Relaxed structures: I-42d CuAlS2(110) on R-3m CaGa2As2(10-14)

3 cells of CuAlS2(110) on 3 of CaGa2As2(10-14), with [001] along [3-2-1-1]; the film is strained by +0.7% and −4.0% in the plane and +1.5% along its normal. The learned potential PET-MAD placed the film on the substrate, for up to three pairs of terminations. DFT then relaxed up to 6 Å on each side of the interface, with the rest of the substrate held and the rest of the film rigid, and the same atoms of each slab alone.

The interface (30 Al, 48 As, 24 Ca, 30 Cu, 48 Ga and 60 S atoms), relaxed in r2SCAN+rVV10:
240
Lattice="3.9761 9.4823 0 -11.9283 0 0 0 0 56" pbc="T T F"
Ga -9.941 3.596 7.2
Ga -5.965 3.596 7.2
Ga -1.989 3.596 7.2
As -7.953 5.048 7.182
As -3.977 5.048 7.182
As -0.001 5.048 7.182
Ca -5.968 7.285 7.34
Ca -1.991 7.285 7.34
Ca 1.985 7.285 7.34
As -7.954 9.4 7.3
As -3.978 9.4 7.3
As -0.002 9.4 7.3
Ga -9.941 1.243 7.867
Ga -5.965 1.243 7.867
Ga -1.989 1.243 7.867
Ga -7.949 5.274 9.758
Ga -3.973 5.274 9.758
Ga 0.003 5.274 9.758
As -5.962 6.713 10.254
As -1.986 6.713 10.254
As 1.99 6.713 10.254
Ca -7.952 8.961 10.292
Ca -3.976 8.961 10.292
Ca 0 8.961 10.292
As -9.939 1.693 10.403
As -5.963 1.693 10.403
As -1.987 1.693 10.403
Ga -7.951 3.135 10.915
Ga -3.975 3.135 10.915
Ga 0.001 3.135 10.915
Ga -5.964 6.947 12.746
Ga -1.988 6.947 12.746
Ga 1.988 6.947 12.746
Ca -9.94 1.146 13.332
Ca -5.964 1.146 13.332
Ca -1.988 1.146 13.332
As -7.952 8.395 13.257
As -3.976 8.395 13.257
As 0 8.395 13.257
As -7.952 3.379 13.408
As -3.976 3.379 13.408
As 0 3.379 13.408
Ga -5.964 4.827 13.919
Ga -1.988 4.827 13.919
Ga 1.988 4.827 13.919
Ga -7.952 8.614 15.759
Ga -3.976 8.614 15.759
Ga 0 8.614 15.759
As -9.94 0.58 16.269
As -5.964 0.58 16.269
As -1.988 0.58 16.269
Ca -7.952 2.813 16.345
Ca -3.976 2.813 16.345
Ca 0 2.813 16.345
As -5.964 5.047 16.421
As -1.988 5.047 16.421
As 1.988 5.047 16.421
Ga -7.952 6.494 16.932
Ga -3.976 6.494 16.932
Ga 0 6.494 16.932
Ga -9.94 0.799 18.772
Ga -5.964 0.799 18.772
Ga -1.988 0.799 18.772
As -7.952 2.247 19.282
As -3.976 2.247 19.282
As 0 2.247 19.282
Ca -9.94 4.481 19.358
Ca -5.964 4.481 19.358
Ca -1.988 4.481 19.358
As -7.952 6.714 19.434
As -3.976 6.714 19.434
As 0 6.714 19.434
Ga -5.964 8.162 19.945
Ga -1.988 8.162 19.945
Ga 1.988 8.162 19.945
Ga -7.952 2.467 21.784
Ga -3.976 2.467 21.784
Ga 0 2.467 21.784
As -9.94 3.914 22.295
As -5.964 3.914 22.295
As -1.988 3.914 22.295
Ca -7.952 6.148 22.371
Ca -3.976 6.148 22.371
Ca 0 6.148 22.371
As -5.964 8.381 22.447
As -1.988 8.381 22.447
As 1.988 8.381 22.447
Ga -7.952 0.346 22.958
Ga -3.976 0.346 22.958
Ga 0 0.346 22.958
Ga -5.978 4.106 24.81
Ga -2.002 4.144 24.808
Ga -9.924 4.168 24.797
As -0.004 5.563 25.286
As -3.952 0.546 25.413
As 0.025 0.59 25.441
As -7.931 5.585 25.351
As -4.019 5.569 25.357
Ca 1.984 7.839 25.42
Ca -1.994 7.85 25.375
As -7.975 0.546 25.452
Ca -5.975 7.803 25.504
Ga -5.939 1.927 25.908
Ga -1.992 1.988 25.946
Ga -9.919 2.034 25.972
Ga 0.039 5.898 27.766
Ga -8.011 5.894 27.929
Ga -3.992 5.918 27.934
As -1.986 7.314 28.179
As 1.984 7.334 28.288
As -5.863 2.033 28.376
As -9.924 2.316 28.435
As -1.966 2.271 28.392
Ca -0.03 0.101 28.494
Ca -7.956 0.024 28.605
Ga -7.819 3.555 28.63
Ga -4.004 3.576 28.589
As -6.025 7.252 28.634
Ga -0.014 3.69 29.048
Ca 0.127 9.048 29.676
Cu -2.387 7.315 30.468
S -11.28 0.3 31.148
S -5.891 3.759 31.144
Al -6.17 7.855 31.127
Al 0.428 4.853 31.258
S -9.253 5.258 31.323
S -4.008 8.538 31.329
S -0.455 6.91 31.429
S -2.767 2.059 31.564
Cu -7.978 3.485 31.791
Cu -1.361 0.372 31.994
Al -4.846 2.278 32.329
Cu -10.944 1.484 33.077
S -6.552 6.737 33.119
S 0.099 3.607 33.198
Cu -5.468 4.65 33.192
Al -8.758 6.306 33.224
Al -7.568 0.018 33.318
S -5.358 0.358 33.303
S -8.669 1.984 33.307
S -3.223 5.186 33.261
Al -2.075 3.264 33.368
Cu -0.202 7.863 33.424
S 2.024 8.264 33.423
S -9.218 5.178 35.143
Al -2.857 6.319 35.144
Cu -6.221 7.878 35.111
Al -1.481 0.04 35.205
S -11.225 0.454 35.184
Cu -4.849 1.611 35.16
S -2.605 2.005 35.183
Al -8.185 3.187 35.165
S -5.976 3.61 35.201
Cu 0.475 4.712 35.162
S -3.973 8.29 35.171
S -0.66 6.703 35.277
Cu -7.52 0.023 37.068
S -5.275 0.405 37.105
Al -10.787 1.604 37.092
S -8.597 2.031 37.053
Cu -2.219 3.184 37.068
S 0.027 3.566 37.105
Al -5.485 4.765 37.092
S -3.295 5.192 37.053
Cu -8.846 6.345 37.068
S -6.6 6.727 37.105
Al -0.184 7.926 37.092
S 2.006 8.353 37.053
S -11.237 0.405 38.946
S -5.936 3.566 38.946
S -0.634 6.726 38.946
Cu -1.555 0.024 38.985
Al -4.821 1.605 38.958
S -2.632 2.031 38.998
Cu -8.182 3.185 38.985
Al 0.48 4.765 38.958
S -9.259 5.192 38.998
Cu -2.88 6.346 38.985
Al -6.147 7.926 38.958
S -3.957 8.352 38.998
S -5.283 0.451 40.84
S 0.018 3.611 40.84
S -6.609 6.772 40.84
Al -7.473 0.024 40.879
Cu -10.834 1.604 40.855
S -8.588 1.985 40.892
Al -2.172 3.185 40.879
Cu -5.532 4.765 40.855
S -3.286 5.146 40.892
Al -8.799 6.346 40.879
Cu -0.231 7.925 40.855
S 2.015 8.307 40.892
Al -1.508 0.024 42.744
S -2.622 1.985 42.733
Al -8.135 3.185 42.744
S -9.249 5.146 42.733
Al -2.833 6.346 42.744
S -3.948 8.307 42.733
S -11.247 0.45 42.784
Cu -4.868 1.605 42.771
S -5.946 3.611 42.784
Cu 0.433 4.765 42.771
S -0.644 6.772 42.784
Cu -6.194 7.926 42.771
S -8.608 2.02 44.639
S -3.306 5.181 44.639
S 1.995 8.341 44.639
Cu -7.508 0.018 44.659
S -5.261 0.426 44.661
Al -10.807 1.609 44.661
Cu -2.206 3.179 44.659
S 0.04 3.586 44.661
Al -5.506 4.77 44.661
Cu -8.833 6.339 44.659
S -6.587 6.747 44.661
Al -0.204 7.93 44.661
S -11.287 0.365 46.469
Al -4.766 1.615 46.534
S -5.985 3.526 46.469
Al 0.536 4.776 46.534
S -0.684 6.687 46.469
Al -6.091 7.936 46.534
S -2.565 1.955 46.56
S -9.192 5.116 46.56
S -3.891 8.277 46.56
Cu -8.201 2.893 46.765
Cu -2.899 6.054 46.765
Cu 2.402 9.215 46.765
Cu -10.608 1.957 47.846
Cu -5.306 5.118 47.846
Cu -0.005 8.278 47.846
Al -7.433 0.517 47.907
Al -2.131 3.678 47.907
Al -8.758 6.839 47.907
S -5.287 0.541 48.421
S 0.015 3.702 48.421
S -6.612 6.862 48.421
S -8.637 2.032 48.817
S -3.335 5.193 48.817
S 1.966 8.354 48.817

The strained slab of I-42d CuAlS2(110) alone (30 Al, 30 Cu and 60 S atoms), relaxed in r2SCAN+rVV10:
120
Lattice="3.9761 9.4823 0 -11.9283 0 0 0 0 32" pbc="T T F"
S -11.271 0.444 7.08
S -5.969 3.604 7.08
S -0.668 6.764 7.08
S -2.621 2.098 7.486
S -9.248 5.259 7.486
S -3.947 8.42 7.485
Cu -1.312 0.339 8.043
Al -4.773 2.073 7.993
Cu -7.939 3.5 8.043
Al 0.529 5.234 7.994
Cu -2.639 6.661 8.043
Al -6.099 8.395 7.993
Cu -10.851 1.319 9.136
Cu -5.55 4.48 9.136
Cu -0.248 7.64 9.136
S -5.21 0.354 9.349
S 0.091 3.515 9.349
S -6.536 6.676 9.348
Al -7.413 0.013 9.375
S -8.626 1.929 9.449
Al -2.111 3.174 9.375
S -3.324 5.089 9.449
Al -8.738 6.335 9.375
S 1.977 8.25 9.449
S -2.598 1.993 11.25
S -9.225 5.154 11.25
S -3.923 8.315 11.249
Al -1.52 0.014 11.26
S -11.249 0.427 11.275
Cu -4.844 1.579 11.261
Al -8.147 3.175 11.26
S -5.948 3.588 11.275
Cu 0.458 4.74 11.261
Al -2.845 6.336 11.26
S -0.647 6.749 11.275
Cu -6.169 7.9 11.261
Cu -7.508 0.007 13.15
S -8.584 2.014 13.134
Cu -2.206 3.168 13.15
S -3.283 5.175 13.134
Cu -8.833 6.328 13.15
S 2.019 8.336 13.134
S -5.262 0.388 13.187
Al -10.774 1.588 13.174
S 0.039 3.549 13.187
Al -5.473 4.748 13.174
S -6.587 6.71 13.187
Al -0.171 7.909 13.174
S -11.225 0.388 15.027
Al -4.809 1.588 15.039
S -5.923 3.549 15.027
Al 0.493 4.748 15.039
S -0.622 6.71 15.027
Al -6.134 7.909 15.039
Cu -1.543 0.007 15.066
S -2.62 2.014 15.079
Cu -8.169 3.168 15.066
S -9.246 5.175 15.079
Cu -2.868 6.329 15.066
S -3.945 8.336 15.079
S -5.271 0.434 16.921
Cu -10.821 1.587 16.936
S 0.031 3.595 16.921
Cu -5.52 4.748 16.936
S -6.596 6.755 16.921
Cu -0.218 7.909 16.936
Al -7.461 0.007 16.96
S -8.576 1.969 16.973
Al -2.159 3.168 16.96
S -3.274 5.13 16.973
Al -8.786 6.329 16.96
S 2.027 8.29 16.973
Al -1.496 0.007 18.825
S -2.61 1.968 18.814
Al -8.122 3.168 18.825
S -9.237 5.129 18.814
Al -2.821 6.329 18.825
S -3.935 8.29 18.814
S -11.235 0.434 18.866
Cu -4.856 1.588 18.852
S -5.933 3.595 18.866
Cu 0.445 4.749 18.852
S -0.632 6.755 18.866
Cu -6.181 7.909 18.852
Cu -7.495 0.001 20.74
S -5.249 0.409 20.742
Al -10.795 1.592 20.743
S -8.595 2.003 20.72
Cu -2.194 3.162 20.74
S 0.052 3.57 20.742
Al -5.493 4.753 20.743
S -3.294 5.164 20.72
Cu -8.821 6.322 20.74
S -6.574 6.731 20.742
Al -0.192 7.914 20.743
S 2.008 8.325 20.72
S -11.274 0.348 22.55
Al -4.753 1.598 22.616
S -2.553 1.938 22.642
S -5.973 3.509 22.55
Al 0.548 4.759 22.616
S -9.18 5.099 22.642
S -0.671 6.67 22.55
Al -6.079 7.92 22.616
S -3.878 8.26 22.642
Cu -8.188 2.877 22.846
Cu -2.887 6.037 22.846
Cu 2.415 9.198 22.846
Cu -10.595 1.94 23.928
Cu -5.294 5.101 23.928
Cu 0.008 8.262 23.928
Al -7.42 0.5 23.988
Al -2.119 3.661 23.988
Al -8.745 6.822 23.988
S -5.274 0.524 24.503
S 0.027 3.685 24.503
S -6.6 6.846 24.503
S -8.624 2.015 24.898
S -3.323 5.176 24.898
S 1.979 8.337 24.898
